Relaxed structures from a DFT study of CoCl2 adsorbed on Al/Co-terminated CoAl(110)

They can include metastable forms and reference structures, such as a clean host or a free molecule. Learned potentials proposed many of the starting structures, and made any amorphous part.

A slab (Al32Cl2Co33, net moment 1.4 μB), relaxed in rev-vdW-DF2 with the first 32 atoms held:
67
Lattice="9.8332 0 0 -3.2777 9.2708 0 0 0 22.5" pbc="T T F"
Al 0 0 6
Co 2.458 0 6
Al 4.917 0 6
Co 7.375 0 6
Co -0.819 2.318 6
Al 1.639 2.318 6
Co 4.097 2.318 6
Al 6.555 2.318 6
Al -1.639 4.635 6
Co 0.819 4.635 6
Al 3.278 4.635 6
Co 5.736 4.635 6
Co -2.458 6.953 6
Al 0 6.953 6
Co 2.458 6.953 6
Al 4.917 6.953 6
Co 0.819 1.159 8.007
Al 3.278 1.159 8.007
Co 5.736 1.159 8.007
Al 8.194 1.159 8.007
Al 0 3.477 8.007
Co 2.458 3.477 8.007
Al 4.917 3.477 8.007
Co 7.375 3.477 8.007
Co -0.819 5.794 8.007
Al 1.639 5.794 8.007
Co 4.097 5.794 8.007
Al 6.555 5.794 8.007
Al -1.639 8.112 8.007
Co 0.819 8.112 8.007
Al 3.278 8.112 8.007
Co 5.736 8.112 8.007
Al 0.004 0.013 10.001
Co 2.458 0 9.987
Co 7.375 0 9.993
Al 1.628 2.31 10.001
Co 4.088 2.305 9.985
Al 6.554 2.318 10.045
Co 8.987 2.336 10.017
Al -1.64 4.637 10.045
Co 0.819 4.636 9.993
Al 3.279 4.635 10.045
Co 5.736 4.636 10.012
Co 2.484 6.935 10.017
Co -2.45 6.966 9.985
Al 0.011 6.961 10.001
Al 4.918 6.953 10.045
Al 1.635 9.258 10.001
Co 5.707 1.09 11.924
Co 0.804 1.17 11.933
Co 2.402 3.426 11.924
Co -0.764 5.845 11.924
Co 0.835 8.101 11.933
Co 5.765 8.182 11.924
Al 4.852 3.386 12.016
Al 6.62 5.886 12.016
Al 3.25 1.12 12.147
Al 8.191 1.16 12.113
Al -0.003 3.48 12.113
Co 7.353 3.492 12.089
Al 1.641 5.791 12.113
Co 4.118 5.779 12.089
Al 3.281 8.111 12.113
Al -1.612 8.151 12.147
Co 5.735 4.636 13.75
Cl 7.407 3.453 14.388
Cl 4.063 5.819 14.388

A slab (Al32Cl2Co33, net moment 2.3 μB), relaxed in rev-vdW-DF2 with the first 32 atoms held:
67
Lattice="9.8332 0 0 -3.2777 9.2708 0 0 0 22.5" pbc="T T F"
Al 0 0 6
Co 2.458 0 6
Al 4.917 0 6
Co 7.375 0 6
Co -0.819 2.318 6
Al 1.639 2.318 6
Co 4.097 2.318 6
Al 6.555 2.318 6
Al -1.639 4.635 6
Co 0.819 4.635 6
Al 3.278 4.635 6
Co 5.736 4.635 6
Co -2.458 6.953 6
Al 0 6.953 6
Co 2.458 6.953 6
Al 4.917 6.953 6
Co 0.819 1.159 8.007
Al 3.278 1.159 8.007
Co 5.736 1.159 8.007
Al 8.194 1.159 8.007
Al 0 3.477 8.007
Co 2.458 3.477 8.007
Al 4.917 3.477 8.007
Co 7.375 3.477 8.007
Co -0.819 5.794 8.007
Al 1.639 5.794 8.007
Co 4.097 5.794 8.007
Al 6.555 5.794 8.007
Al -1.639 8.112 8.007
Co 0.819 8.112 8.007
Al 3.278 8.112 8.007
Co 5.736 8.112 8.007
Al 4.928 0.017 10.017
Co 7.361 0.005 10.016
Al 1.634 2.319 10.009
Co 4.109 2.309 10.019
Al 6.552 2.312 10.048
Co 9.005 2.322 9.99
Co 0.819 4.634 9.992
Al 3.281 4.642 10.001
Co 5.742 4.632 9.996
Al 8.193 4.635 10.008
Al -0.012 6.935 9.992
Co -2.451 6.958 10.017
Co 2.452 6.957 9.993
Al 4.922 6.95 10.014
Al -3.275 9.269 10.005
Co -0.811 9.256 10.031
Co 0.796 1.154 11.918
Co 2.467 3.508 11.919
Co 7.395 3.5 11.94
Co -0.818 5.784 11.921
Co 4.102 5.784 11.935
Co 0.858 8.084 11.907
Co 5.758 8.118 11.93
Co 5.737 1.136 12.106
Al 3.211 1.217 12.1
Al 8.217 1.153 12.095
Al 0.018 3.476 12.135
Al 4.913 3.503 12.102
Al 1.656 5.786 12.128
Al 6.554 5.808 12.144
Al 3.319 8.064 12.127
Al -1.627 8.129 12.308
Co 0.898 9.099 13.871
Cl 5.81 1.21 14.393
Cl -0.86 8.117 14.692

A slab (Al32Cl2Co33, net moment 1.6 μB), relaxed in rev-vdW-DF2 with the first 32 atoms held:
67
Lattice="9.8332 0 0 -3.2777 9.2708 0 0 0 22.5" pbc="T T F"
Al 0 0 6
Co 2.458 0 6
Al 4.917 0 6
Co 7.375 0 6
Co -0.819 2.318 6
Al 1.639 2.318 6
Co 4.097 2.318 6
Al 6.555 2.318 6
Al -1.639 4.635 6
Co 0.819 4.635 6
Al 3.278 4.635 6
Co 5.736 4.635 6
Co -2.458 6.953 6
Al 0 6.953 6
Co 2.458 6.953 6
Al 4.917 6.953 6
Co 0.819 1.159 8.007
Al 3.278 1.159 8.007
Co 5.736 1.159 8.007
Al 8.194 1.159 8.007
Al 0 3.477 8.007
Co 2.458 3.477 8.007
Al 4.917 3.477 8.007
Co 7.375 3.477 8.007
Co -0.819 5.794 8.007
Al 1.639 5.794 8.007
Co 4.097 5.794 8.007
Al 6.555 5.794 8.007
Al -1.639 8.112 8.007
Co 0.819 8.112 8.007
Al 3.278 8.112 8.007
Co 5.736 8.112 8.007
Co 2.458 0 10.001
Al 4.901 0.017 10.037
Co 7.375 0 9.987
Co -0.816 2.323 9.988
Al 1.648 2.322 9.991
Co 4.112 2.317 10.013
Al 6.556 2.316 10.022
Al -1.633 4.625 10.045
Co 0.819 4.636 9.995
Al 3.271 4.646 10.044
Co 5.736 4.635 10.004
Al -0.009 6.949 9.991
Co 2.454 6.948 9.989
Al 4.916 6.954 10.022
Co 7.36 6.955 10.013
Al -3.262 9.254 10.037
Co 0.897 1.216 11.932
Co 2.418 3.43 11.945
Co -0.78 5.841 11.946
Co 0.741 8.056 11.932
Al 8.348 1.136 11.967
Co 7.32 3.413 12.015
Co 4.15 5.858 12.014
Al 3.123 8.135 11.969
Al 3.315 1.139 12.141
Co 5.786 1.234 12.058
Al -0.021 3.513 12.137
Al 4.822 3.543 12.063
Al 6.65 5.728 12.064
Al 1.659 5.759 12.137
Co 5.686 8.037 12.058
Al -1.676 8.132 12.141
Co 7.374 0 13.76
Cl 6.684 2.084 14.058
Cl 4.794 7.192 14.06
